Relaxed structures from a DFT study of gaseous Mo(CO)5(PH3); name: pentacarbonyl(phosphine)molybdenum

They can include metastable forms and fragments. An ion may have rearranged or come apart. Learned potentials proposed many of the starting structures.

The neutral form of Mo(CO)5(PH3) (5 C, 3 H, 1 Mo, 5 O and 1 P atoms, singlet), relaxed in ωB97X-D3(BJ):
15
pbc="F F F"
Mo 0.418 0.181 0.057
C -0.148 0.79 1.929
O -0.465 1.131 2.973
C 0.96 -0.436 -1.822
O 1.254 -0.782 -2.871
C 1.084 -1.594 0.837
O 1.451 -2.585 1.273
C 2.244 0.998 0.326
O 3.28 1.462 0.48
C -0.273 1.948 -0.718
O -0.662 2.934 -1.146
P -1.806 -0.802 -0.263
H -2.169 -1.347 -1.514
H -2.955 -0.003 -0.075
H -2.214 -1.894 0.534

The cation of Mo(CO)5(PH3) (5 C, 3 H, 1 Mo, 5 O and 1 P atoms, charge +1, doublet), relaxed in ωB97X-D3(BJ):
15
pbc="F F F"
Mo 0.393 0.243 0.015
C -0.144 0.888 1.936
O -0.445 1.255 2.962
C 0.888 -0.423 -1.912
O 1.147 -0.812 -2.941
C 1.388 -1.489 0.649
O 1.933 -2.426 0.97
C 2.208 1.286 0.242
O 3.184 1.839 0.37
C -0.643 1.952 -0.625
O -1.225 2.865 -0.948
P -1.757 -1.037 -0.167
H -1.895 -1.996 -1.187
H -2.96 -0.324 -0.32
H -2.072 -1.822 0.958

The anion of Mo(CO)5(PH3) (5 C, 3 H, 1 Mo, 5 O and 1 P atoms, charge -1, doublet), relaxed in ωB97X-D3(BJ):
15
pbc="F F F"
Mo 0.463 0.198 0.077
C -0.162 0.757 1.935
O -0.447 1.104 3.007
C 1.041 -0.39 -1.787
O 1.44 -0.697 -2.834
C 1.077 -1.594 0.828
O 1.494 -2.586 1.267
C 2.232 0.975 0.406
O 3.278 1.435 0.599
C -0.203 1.969 -0.679
O -0.517 3.008 -1.096
P -1.923 -0.834 -0.35
H -2.25 -1.505 -1.565
H -3.078 -0.002 -0.324
H -2.444 -1.837 0.517
